Relaxed structures from a DFT study of interstitial H near the interface of SiO2 on Si(111)

They can include metastable forms and reference structures, such as a clean host or a free molecule. Learned potentials proposed many of the starting structures, and made any amorphous part.

A periodic cell (H7O85Si182, charge -1), relaxed in r2SCAN:
274
Lattice="11.5491 0 0 0 13.3358 0 -0.2515 0.7446 30.4363" pbc="T T T"
Si 7.631 0.187 0.647
Si 9.559 3.61 0.556
Si 11.459 0.269 0.701
Si 3.81 0.368 0.736
Si 1.963 3.452 0.733
Si 0.033 6.892 0.737
Si 1.875 10.222 0.662
Si 5.61 10.331 0.698
Si 9.586 10.255 0.672
Si 5.678 3.578 0.814
Si 7.617 6.844 0.848
Si 3.765 6.927 0.75
Si 1.892 12.475 1.297
Si 7.658 2.45 1.389
Si 11.475 2.499 1.435
Si 7.592 9.159 1.351
Si 1.903 5.714 1.489
Si 9.611 5.793 1.479
Si 3.763 9.142 1.533
Si 11.498 9.13 1.478
Si 5.69 12.521 1.511
Si 9.557 12.462 1.482
Si 5.665 5.797 1.579
Si 3.819 2.475 1.74
H 0.21 0.123 3.031
Si 1.566 12.649 3.627
Si 7.654 2.458 3.783
Si 11.479 2.503 3.81
Si 9.575 5.803 3.838
Si 11.469 9.118 3.834
Si 7.601 9.167 3.755
Si 9.516 12.46 3.831
Si 1.871 5.776 3.853
Si 5.685 5.832 3.912
Si 3.761 9.204 3.88
Si 5.624 12.478 3.869
Si 3.815 2.499 4.033
Si 9.569 1.357 4.593
Si 7.636 4.688 4.59
Si 11.479 4.702 4.641
Si 1.856 8.017 4.6
Si 9.517 8.037 4.582
Si 5.692 8.073 4.618
Si 11.427 11.334 4.605
Si 7.573 11.371 4.592
Si 3.607 11.463 4.578
Si 1.842 1.411 4.653
Si 5.749 1.352 4.659
Si 3.785 4.726 4.716
Si 3.763 11.379 6.94
Si 1.846 1.36 7.007
Si 5.727 1.357 7.005
Si 9.554 1.365 6.957
Si 3.78 4.711 7.045
Si 7.64 4.704 6.953
Si 11.485 4.706 6.989
Si 1.852 8.03 6.957
Si 9.543 8.041 6.958
Si 5.709 8.058 6.978
Si 7.615 11.356 6.957
Si 11.472 11.358 6.958
Si 9.554 3.588 7.746
Si 1.846 10.253 7.742
Si 7.642 0.236 7.763
Si 11.461 0.241 7.768
Si 3.781 0.25 7.777
Si 1.846 3.586 7.786
Si 5.725 3.59 7.759
Si 3.78 6.942 7.77
Si 7.622 6.927 7.762
Si 11.475 6.933 7.754
Si 5.683 10.278 7.765
Si 9.545 10.262 7.759
Si 3.784 0.259 10.145
Si 1.854 3.593 10.133
Si 5.735 3.592 10.106
Si 9.556 3.596 10.097
Si -0.058 6.935 10.116
Si 3.785 6.932 10.119
Si 7.627 6.931 10.132
Si 1.836 10.24 10.098
Si 5.705 10.266 10.124
Si 9.553 10.262 10.128
Si 7.636 13.574 10.117
Si 11.457 13.577 10.131
Si -0.085 2.477 10.886
Si 3.802 2.509 10.889
Si 7.65 2.461 10.887
Si 1.865 5.816 10.915
Si 5.695 5.804 10.911
Si 9.567 5.824 10.883
Si -0.086 9.142 10.943
Si 3.769 9.154 10.883
Si 7.631 9.16 10.92
Si 1.842 12.456 10.882
Si 5.711 12.479 10.935
Si 9.532 12.474 10.959
Si -0.077 2.481 13.231
Si 3.821 2.537 13.238
Si 7.668 2.458 13.236
Si 9.587 5.828 13.232
Si 3.767 9.151 13.223
Si 1.835 12.441 13.229
Si 1.882 5.814 13.278
Si 5.693 5.794 13.274
Si -0.094 9.13 13.323
Si 7.643 9.164 13.284
Si 5.713 12.482 13.303
Si 9.509 12.482 13.336
Si 1.89 1.366 13.851
Si 7.668 4.692 13.94
Si 5.721 1.399 14.026
Si -0.05 4.699 14.029
Si 5.698 8.042 13.959
Si 3.771 11.356 14.031
Si 9.577 1.383 14.122
Si 1.87 8.033 14.061
Si 9.516 8.009 14.133
Si -0.115 11.369 14.074
Si 3.773 4.724 14.189
Si 7.595 11.351 14.199
Si 1.932 1.344 16.136
Si 7.699 4.659 16.255
Si 5.696 8.042 16.277
Si 5.72 1.412 16.37
Si -0.015 4.711 16.379
Si 1.887 8.037 16.417
Si 3.743 11.343 16.38
Si 11.379 11.361 16.434
Si 9.609 1.407 16.518
Si 9.482 7.943 16.529
Si 3.777 4.731 16.641
Si 7.555 11.33 16.628
Si 3.803 13.584 17.042
Si 1.77 10.275 17.109
Si 0.071 13.62 17.079
Si 1.817 3.45 17.164
Si 5.807 3.64 17.166
Si 9.62 3.678 17.248
Si 7.454 6.791 17.167
Si -0.035 6.928 17.18
Si 7.611 13.646 17.184
Si 3.856 7.05 17.322
Si 5.559 10.156 17.29
Si 9.499 10.157 17.321
H 3.758 13.618 18.522
O 1.525 2.996 18.745
O 6.924 6.471 18.725
O 1.651 10.315 18.744
O 0.541 13.788 18.665
O 7.425 0.546 18.811
O 6.155 3.872 18.776
O 9.735 3.912 18.891
O 4.137 7.442 18.93
O 5.241 9.854 18.907
O 9.572 9.925 18.971
Si 0.162 6.832 19.51
Si 1.196 1.633 19.562
Si 6.569 5.174 19.66
H 1.198 5.847 19.899
Si 4.535 8.729 19.871
O 10.243 6.291 20.049
O 0.596 8.294 20.13
O 7.992 11.668 20.055
Si 9.526 4.831 20.221
Si 1.611 9.569 20.167
Si 8.034 13.274 20.162
O 2.538 1.091 20.282
Si 8.911 10.379 20.376
O 9.541 13.796 20.366
O 7.932 4.904 20.486
O 3.138 9.192 20.544
O 0.129 1.918 20.737
O 5.309 5.384 20.668
O 7.988 9.248 21.063
O 5.53 8.498 21.151
O 1.114 10.658 21.243
O 10.048 10.744 21.444
O 7.196 13.747 21.424
Si 10.639 0.907 21.456
O 4.774 1.389 21.546
O 10.162 4.177 21.535
Si 3.176 1.463 21.71
Si -0.12 11.304 22.04
O -0.145 12.917 21.964
O 2.727 2.96 22.147
Si 6.708 9.181 22.057
Si 5.186 5.53 22.276
Si 6.038 0.882 22.402
O 1.367 6.804 22.607
O 6.308 10.661 22.588
O 10.013 1.798 22.664
O 6.629 6.128 22.671
O 3.927 6.455 22.746
Si 10.442 3.361 22.887
O 2.661 13.772 22.861
H 0.589 7.218 22.986
O 5.119 4.122 23.068
O 6.635 2.039 23.34
O 0.435 3.428 23.271
O 5.576 13.012 23.344
Si 2.002 3.387 23.541
O 7.086 8.436 23.466
Si 2.551 6.344 23.619
O -0.003 10.845 23.57
Si 6.044 11.58 23.891
Si 7.01 6.915 24.015
Si 6.004 3.285 24.128
O 9.699 4.048 24.129
O 2.467 4.809 24.086
Si 2.279 0.702 24.424
O 8.415 6.356 24.625
O 2.362 2.293 24.674
O 0.756 13.601 24.68
O 7.223 4.085 24.788
O 4.825 11.043 24.797
O 2.304 10.874 24.943
O 7.346 11.746 24.852
H 9.871 13.07 24.872
O 2.383 7.158 25.017
Si 0.721 10.584 24.98
Si 8.64 4.792 25.066
O 5.78 6.628 25.053
O 5.041 2.825 25.336
O 0.582 9.021 25.306
O 3.313 13.239 25.372
Si 3.552 11.651 25.59
Si 11.112 13.064 25.642
Si 1.477 7.938 26.106
O 0.027 11.555 26.068
Si 7.551 11.981 26.448
O 9.08 4.685 26.614
Si 5.722 6.258 26.639
O 7.532 13.55 26.823
Si 5.075 3.231 26.905
O 8.952 11.297 26.891
O 10.94 13.982 26.943
O 5.78 4.69 27.007
O 0.351 7.122 26.961
O 7.042 7.001 27.158
O 2.479 8.597 27.195
O 3.767 11.423 27.178
O 4.357 6.789 27.283
O 6.37 11.264 27.254
O 3.602 3.297 27.535
O 5.902 2.11 27.708
O 8.463 2.439 27.777
O 10.927 3.171 27.763
O 10.636 9.365 27.79
Si 9.414 3.727 27.884
Si 7.303 1.355 27.951
O 1.543 1.755 27.96
Si 3.768 8.083 28.035
O 4.915 9.214 28.017
Si 5.032 10.824 28.006
Si -0.062 1.673 28.055
O 9.472 7.045 28.091
Si 10.913 7.778 28.081
Si 9.313 10.266 28.085
O 8.068 9.23 28.219
Si 7.971 7.618 28.292
Si 2.69 2.634 28.686
O 9.22 4.44 29.326
O 7.326 0.732 29.435
O 10.994 1.128 29.484
O 0.022 7.599 29.534
O 3.384 7.694 29.538
O 9.464 11.095 29.455
O 5.081 11.344 29.52
O 3.571 1.604 29.582
O 2.004 3.825 29.566
H 1.627 10.821 29.611
O 7.274 7.224 29.674
H 5.271 4.356 29.767

A periodic cell (H7O85Si182, charge -1), relaxed in r2SCAN:
274
Lattice="11.5491 0 0 0 13.3358 0 -0.2515 0.7446 30.4363" pbc="T T T"
Si 9.499 3.67 0.522
Si 7.608 0.214 0.646
Si 11.425 0.317 0.706
Si 1.943 3.501 0.698
Si 0.022 6.915 0.741
Si 1.844 10.3 0.715
Si 9.572 10.283 0.673
Si 5.6 10.355 0.697
Si 3.759 0.401 0.769
Si 5.652 3.604 0.816
Si 3.746 6.953 0.75
Si 7.603 6.873 0.854
Si 11.431 2.577 1.315
Si 7.633 2.477 1.392
Si 7.579 9.184 1.355
Si 1.834 12.542 1.436
Si 1.892 5.743 1.501
Si 9.593 5.827 1.487
Si 3.744 9.175 1.52
Si 11.481 9.156 1.482
Si 5.661 12.548 1.498
Si 9.532 12.493 1.483
Si 5.648 5.824 1.581
Si 3.783 2.514 1.741
H 11.479 0.619 3.003
Si 11.463 2.191 3.648
Si 7.626 2.474 3.785
Si 9.621 5.767 3.848
Si 7.61 9.143 3.758
Si 11.469 9.142 3.838
Si 1.853 12.495 3.806
Si 9.524 12.473 3.831
Si 1.83 5.747 3.866
Si 5.678 5.814 3.913
Si 3.768 9.145 3.868
Si 5.681 12.491 3.858
Si 3.791 2.494 4.035
Si 9.503 1.352 4.616
Si 11.488 4.538 4.591
Si 7.643 4.7 4.587
Si 1.838 7.997 4.597
Si 5.703 8.047 4.624
Si 9.534 8.015 4.578
Si 7.608 11.343 4.598
Si 3.753 11.374 4.63
Si 11.469 11.38 4.592
Si 1.857 1.347 4.67
Si 5.732 1.365 4.66
Si 3.765 4.723 4.718
Si 11.482 4.694 6.942
Si 1.839 1.364 7.02
Si 5.722 1.359 7.009
Si 9.54 1.374 6.971
Si 3.774 4.707 7.046
Si 7.639 4.701 6.951
Si 1.845 8.022 6.955
Si 5.708 8.049 6.983
Si 9.546 8.033 6.955
Si 3.769 11.372 6.991
Si 7.621 11.355 6.963
Si 11.469 11.37 6.953
Si 9.558 3.598 7.747
Si 11.472 6.911 7.745
Si 1.833 10.245 7.743
Si 7.636 0.235 7.771
Si 11.452 0.246 7.775
Si 3.776 0.258 7.79
Si 1.834 3.592 7.785
Si 5.722 3.592 7.76
Si 3.775 6.939 7.771
Si 7.624 6.923 7.763
Si 5.697 10.267 7.777
Si 9.55 10.254 7.756
Si 1.85 3.593 10.131
Si 5.732 3.592 10.106
Si 9.554 3.599 10.096
Si -0.061 6.931 10.108
Si 3.781 6.93 10.119
Si 7.626 6.928 10.132
Si 1.83 10.239 10.1
Si 5.705 10.264 10.134
Si 9.556 10.261 10.126
Si 7.629 13.572 10.123
Si 11.451 13.578 10.136
Si 3.781 0.258 10.155
Si -0.089 2.479 10.887
Si 3.798 2.511 10.89
Si 7.648 2.462 10.886
Si 1.861 5.815 10.915
Si 5.693 5.804 10.911
Si 9.566 5.824 10.885
Si -0.087 9.135 10.944
Si 3.764 9.152 10.884
Si 7.634 9.158 10.92
Si 1.836 12.455 10.884
Si 5.707 12.478 10.944
Si 9.527 12.472 10.961
Si -0.08 2.481 13.232
Si 3.818 2.538 13.238
Si 7.665 2.458 13.236
Si 9.585 5.828 13.233
Si 3.763 9.15 13.225
Si 1.831 12.44 13.231
Si 1.879 5.814 13.278
Si 5.69 5.793 13.273
Si -0.097 9.129 13.324
Si 7.642 9.164 13.284
Si 5.709 12.48 13.31
Si 9.505 12.481 13.338
Si 1.887 1.366 13.85
Si 7.665 4.692 13.939
Si 5.718 1.4 14.027
Si -0.053 4.699 14.029
Si 5.696 8.041 13.958
Si 3.767 11.354 14.034
Si 9.574 1.382 14.122
Si 1.867 8.032 14.063
Si 9.513 8.008 14.135
Si 11.43 11.367 14.076
Si 3.77 4.724 14.189
Si 7.592 11.35 14.201
Si 1.93 1.344 16.135
Si 7.694 4.659 16.254
Si 5.693 8.041 16.277
Si 5.717 1.412 16.37
Si -0.017 4.711 16.378
Si 1.885 8.038 16.419
Si 3.739 11.342 16.382
Si 11.376 11.361 16.435
Si 9.607 1.405 16.517
Si 9.478 7.944 16.531
Si 3.775 4.731 16.64
Si 7.552 11.329 16.629
Si 3.801 13.583 17.042
Si 1.766 10.276 17.113
Si 0.07 13.619 17.079
Si 1.815 3.45 17.162
Si 5.804 3.64 17.168
Si 9.616 3.678 17.243
Si 7.451 6.79 17.169
Si -0.038 6.927 17.178
Si 7.609 13.645 17.182
Si 3.853 7.049 17.322
Si 5.556 10.155 17.29
Si 9.496 10.157 17.323
H 3.756 13.618 18.522
O 1.525 2.996 18.743
O 6.922 6.469 18.727
O 1.645 10.32 18.748
O 0.546 13.787 18.664
O 7.421 0.544 18.809
O 6.15 3.872 18.778
O 9.728 3.913 18.885
O 4.135 7.439 18.93
O 5.237 9.853 18.907
O 9.568 9.926 18.974
Si 0.156 6.833 19.507
Si 1.199 1.633 19.56
Si 6.566 5.172 19.663
H 1.189 5.846 19.9
Si 4.531 8.728 19.871
O 10.234 6.295 20.041
O 0.589 8.294 20.126
O 7.986 11.668 20.058
Si 9.523 4.833 20.215
Si 1.606 9.568 20.168
Si 8.033 13.275 20.159
O 2.542 1.095 20.281
Si 8.907 10.379 20.378
O 9.544 13.791 20.355
O 7.93 4.901 20.488
O 3.132 9.189 20.542
O 0.13 1.917 20.733
O 5.308 5.382 20.674
O 7.983 9.248 21.065
O 5.526 8.497 21.152
O 1.11 10.651 21.25
Si 10.639 0.905 21.448
O 10.043 10.744 21.447
O 7.201 13.757 21.421
O 4.779 1.401 21.543
O 10.173 4.177 21.52
Si 3.18 1.472 21.708
Si -0.125 11.304 22.042
O -0.146 12.917 21.959
O 2.727 2.97 22.141
Si 6.702 9.183 22.057
Si 5.183 5.533 22.281
Si 6.043 0.891 22.398
O 1.369 6.826 22.598
O 6.299 10.663 22.584
O 10.007 1.799 22.651
O 6.626 6.131 22.675
O 3.926 6.461 22.749
Si 10.442 3.359 22.873
O 2.668 13.782 22.861
H 0.59 7.24 22.977
O 5.115 4.128 23.079
O 6.64 2.048 23.336
O 0.433 3.417 23.267
O 5.58 13.02 23.339
Si 2 3.394 23.535
O 7.079 8.441 23.468
Si 2.545 6.357 23.615
O -0.011 10.854 23.576
Si 6.04 11.586 23.886
Si 7.009 6.92 24.019
Si 6.008 3.29 24.131
O 9.694 4.054 24.106
O 2.45 4.821 24.078
Si 2.283 0.715 24.423
O 8.417 6.363 24.623
O 2.372 2.306 24.669
O 0.757 13.618 24.672
O 7.225 4.093 24.791
O 4.819 11.054 24.792
O 7.343 11.744 24.846
O 2.298 10.889 24.944
H 9.87 13.078 24.851
O 2.374 7.17 25.013
Si 0.715 10.601 24.986
Si 8.646 4.796 25.055
O 5.783 6.631 25.06
O 5.052 2.817 25.34
O 0.577 9.039 25.318
O 3.311 13.25 25.376
Si 3.549 11.661 25.59
Si 11.106 13.087 25.628
Si 1.473 7.951 26.108
O 0.025 11.583 26.07
Si 7.544 11.976 26.443
O 9.109 4.682 26.595
Si 5.725 6.255 26.646
O 7.511 13.544 26.821
O 10.914 0.693 26.91
Si 5.074 3.226 26.908
O 8.949 11.303 26.888
O 5.779 4.685 27.01
O 0.35 7.136 26.966
O 7.047 6.991 27.167
O 2.484 8.604 27.192
O 6.366 11.25 27.245
O 3.766 11.426 27.176
O 4.36 6.791 27.289
O 3.603 3.292 27.534
O 5.881 2.099 27.723
O 8.437 2.444 27.733
O 10.634 9.379 27.796
Si 7.29 1.353 27.944
O 1.524 1.795 27.925
O 10.888 3.167 27.884
Si 9.375 3.735 27.888
Si 3.766 8.084 28.038
O 4.91 9.218 28.032
Si 5.029 10.826 28.006
Si -0.073 1.662 28.068
O 9.475 7.055 28.098
Si 10.913 7.792 28.086
Si 9.307 10.274 28.086
O 8.065 9.234 28.212
Si 7.971 7.622 28.298
Si 2.672 2.646 28.678
O 9.092 4.48 29.297
O 7.338 0.747 29.435
O 11.061 1.002 29.474
O 2.023 3.866 29.542
O 0.023 7.619 29.54
O 3.369 7.695 29.538
O 9.447 11.105 29.456
O 5.084 11.36 29.515
O 3.496 1.589 29.6
O 7.27 7.243 29.682
H 1.609 10.976 29.658
H 5.244 4.372 29.769

A periodic cell (H7O85Si182, net moment 1 μB), relaxed in r2SCAN:
274
Lattice="11.5491 0 0 0 13.3358 0 -0.2515 0.7446 30.4363" pbc="T T T"
Si 11.384 0.279 0.533
Si 9.557 3.588 0.536
Si 7.609 0.195 0.622
Si 3.806 0.372 0.63
Si 1.853 10.13 0.551
Si 1.969 3.455 0.714
Si 0.022 6.876 0.73
Si 3.761 6.916 0.738
Si 9.58 10.238 0.662
Si 5.608 10.312 0.681
Si 5.66 3.56 0.812
Si 7.611 6.82 0.838
Si 1.841 12.449 0.765
Si 7.588 9.138 1.342
Si 7.649 2.446 1.381
Si 11.485 2.467 1.411
Si 9.545 12.454 1.45
Si 1.897 5.708 1.486
Si 9.608 5.771 1.471
Si 3.754 9.139 1.519
Si 11.487 9.117 1.478
Si 5.666 12.507 1.475
Si 5.655 5.781 1.578
Si 3.795 2.44 1.73
H 1.832 12.482 2.471
Si 7.619 9.143 3.745
Si 7.653 2.46 3.775
Si 11.48 2.47 3.798
Si 1.876 5.759 3.849
Si 9.589 5.785 3.83
Si 11.487 9.127 3.833
Si 5.691 12.494 3.839
Si 9.553 12.475 3.812
Si 5.686 5.803 3.91
Si 3.771 9.138 3.865
Si 3.796 2.46 4.025
Si 1.853 12.469 4.132
Si 9.561 1.357 4.604
Si 7.645 4.683 4.599
Si 11.493 4.673 4.64
Si 1.852 7.999 4.617
Si 5.713 8.044 4.628
Si 9.54 8.027 4.588
Si 7.622 11.352 4.587
Si 1.827 1.384 4.716
Si 5.75 1.355 4.669
Si 3.78 4.695 4.72
Si 3.809 11.346 4.694
Si 11.437 11.336 4.662
Si 5.735 1.35 7.017
Si 9.561 1.356 6.972
Si -0.057 4.687 6.994
Si 7.646 4.691 6.962
Si 1.86 8.013 6.972
Si 5.72 8.041 6.99
Si 9.55 8.027 6.967
Si 7.636 11.35 6.962
Si 11.458 11.348 7.007
Si 3.798 11.353 7.04
Si 1.838 1.368 7.06
Si 3.786 4.697 7.052
Si 7.649 0.227 7.774
Si 11.458 0.233 7.801
Si 3.788 0.253 7.8
Si 1.854 3.593 7.822
Si 5.731 3.581 7.771
Si 9.559 3.579 7.758
Si 3.79 6.928 7.78
Si 7.631 6.912 7.774
Si 11.48 6.917 7.761
Si 1.844 10.235 7.762
Si 9.541 10.238 7.794
Si 5.726 10.251 7.805
Si 5.74 3.585 10.117
Si 9.562 3.588 10.109
Si -0.053 6.923 10.124
Si 3.792 6.921 10.129
Si 7.634 6.921 10.145
Si 1.841 10.232 10.117
Si 7.642 13.566 10.128
Si 3.79 0.255 10.166
Si 1.86 3.593 10.163
Si 9.555 10.25 10.158
Si 5.725 10.254 10.157
Si 11.458 13.571 10.159
Si -0.081 2.473 10.905
Si 3.809 2.505 10.907
Si 7.656 2.453 10.896
Si 1.871 5.814 10.935
Si 5.702 5.796 10.923
Si 9.573 5.814 10.893
Si 3.777 9.145 10.893
Si 1.847 12.45 10.896
Si -0.08 9.13 10.956
Si 7.643 9.145 10.951
Si 5.719 12.473 10.95
Si 9.533 12.465 10.978
Si -0.073 2.478 13.248
Si 7.673 2.453 13.246
Si 9.593 5.822 13.241
Si 3.772 9.147 13.233
Si 1.84 12.437 13.242
Si 3.826 2.534 13.254
Si 1.887 5.813 13.295
Si 5.697 5.788 13.285
Si -0.089 9.125 13.335
Si 7.649 9.156 13.308
Si 5.719 12.478 13.318
Si 9.511 12.478 13.353
Si 1.895 1.362 13.863
Si 7.673 4.687 13.945
Si 5.725 1.396 14.036
Si -0.046 4.697 14.04
Si 5.701 8.036 13.969
Si 3.776 11.352 14.039
Si 9.58 1.38 14.134
Si 1.875 8.032 14.073
Si 9.524 8.001 14.144
Si -0.111 11.365 14.082
Si 3.778 4.721 14.202
Si 7.599 11.347 14.216
Si 1.935 1.343 16.148
Si 7.702 4.658 16.258
Si 5.698 8.043 16.284
Si 5.721 1.412 16.378
Si -0.013 4.713 16.389
Si 1.89 8.038 16.427
Si 3.746 11.343 16.386
Si 11.382 11.362 16.44
Si 9.611 1.409 16.528
Si 9.49 7.94 16.534
Si 7.56 11.332 16.643
Si 3.779 4.732 16.652
Si 3.807 13.582 17.05
Si 1.772 10.277 17.114
Si 0.071 13.621 17.087
Si 1.818 3.452 17.171
Si 5.81 3.641 17.171
Si 7.461 6.793 17.163
Si -0.03 6.927 17.191
Si 7.613 13.65 17.193
Si 9.621 3.681 17.256
Si 3.858 7.052 17.328
Si 5.562 10.158 17.294
Si 9.505 10.152 17.324
H 3.766 13.61 18.53
O 0.535 0.458 18.673
O 1.517 3.002 18.749
O 6.933 6.477 18.719
O 1.647 10.32 18.747
O 7.423 0.562 18.818
O 6.163 3.876 18.777
O 9.729 3.918 18.896
O 4.135 7.45 18.932
O 5.238 9.861 18.908
O 9.586 9.906 18.97
Si 0.163 6.834 19.522
Si 1.194 1.639 19.569
Si 6.57 5.184 19.656
H 1.198 5.848 19.91
Si 4.53 8.738 19.873
O 8.02 11.673 20.015
O 10.242 6.295 20.054
O 0.595 8.297 20.136
Si 9.521 4.838 20.228
Si 1.607 9.574 20.171
Si 8.04 13.276 20.16
O 2.544 1.099 20.272
Si 8.918 10.378 20.365
O 9.536 13.823 20.375
O 7.927 4.915 20.492
O 3.133 9.199 20.545
O 5.301 5.409 20.647
O 0.136 1.923 20.75
O 7.977 9.263 21.052
O 5.523 8.512 21.154
O 1.113 10.665 21.245
O 10.046 10.742 21.442
O 7.192 13.7 21.431
Si 10.639 0.917 21.467
O 4.786 1.391 21.528
O 10.153 4.18 21.541
Si 3.188 1.465 21.698
Si 6.7 9.207 22.048
Si -0.125 11.305 22.039
O -0.155 12.918 21.964
O 2.733 2.956 22.15
Si 5.174 5.554 22.253
Si 6.043 0.882 22.394
O 1.345 6.769 22.61
O 6.3 10.69 22.572
O 10.026 1.808 22.682
O 6.611 6.163 22.652
O 3.91 6.464 22.734
O 2.685 13.764 22.845
Si 10.447 3.374 22.894
O 5.122 4.136 23.027
H 0.554 7.156 22.992
O 6.654 2.058 23.301
O 0.442 3.457 23.269
O 5.574 13.039 23.369
Si 2.007 3.387 23.541
O 7.076 8.47 23.463
Si 2.542 6.334 23.616
O -0.011 10.84 23.569
Si 6.039 11.595 23.885
Si 6.998 6.945 23.996
Si 6.009 3.301 24.081
O 9.708 4.066 24.14
O 2.492 4.8 24.097
Si 2.28 0.69 24.398
O 8.406 6.385 24.598
O 0.756 13.575 24.62
O 2.345 2.278 24.669
O 7.215 4.112 24.75
O 4.823 11.047 24.792
O 7.343 11.744 24.848
H 9.863 13.052 24.838
O 2.301 10.855 24.941
Si 8.626 4.822 25.039
O 5.772 6.653 25.039
O 2.37 7.156 25.011
Si 0.715 10.578 24.976
O 5.042 2.83 25.285
O 0.564 9.019 25.316
O 3.295 13.231 25.371
Si 3.544 11.644 25.581
Si 11.114 13.06 25.591
Si 1.466 7.934 26.101
O 0.027 11.563 26.06
Si 7.547 11.982 26.441
O 9.025 4.734 26.602
Si 5.715 6.266 26.617
Si 5.062 3.24 26.849
O 7.534 13.552 26.817
O 10.963 0.684 26.866
O 8.946 11.296 26.891
O 5.77 4.695 26.974
O 0.344 7.115 26.963
O 7.031 7.008 27.151
O 2.468 8.591 27.195
O 3.761 11.418 27.172
O 4.35 6.785 27.275
O 6.369 11.267 27.256
O 3.572 3.315 27.454
O 10.919 3.232 27.642
O 5.889 2.124 27.663
O 8.454 2.461 27.743
Si 9.398 3.756 27.837
O 10.629 9.36 27.791
Si 7.292 1.377 27.918
Si -0.1 1.735 27.973
O 1.509 1.775 28.033
Si 3.762 8.078 28.023
O 4.91 9.209 28.014
Si 5.026 10.818 27.991
O 9.464 7.043 28.098
Si 10.905 7.773 28.076
Si 9.307 10.261 28.079
O 8.061 9.228 28.235
Si 7.961 7.615 28.285
Si 2.698 2.684 28.648
O 9.247 4.423 29.312
O 7.308 0.768 29.414
O 10.793 1.25 29.371
O 3.663 1.704 29.517
O 2.034 3.878 29.545
O 0.015 7.597 29.534
O 3.384 7.686 29.532
H 1.631 10.505 29.542
O 9.468 11.093 29.452
O 5.071 11.334 29.512
O 7.264 7.206 29.668
H 5.253 4.341 29.765
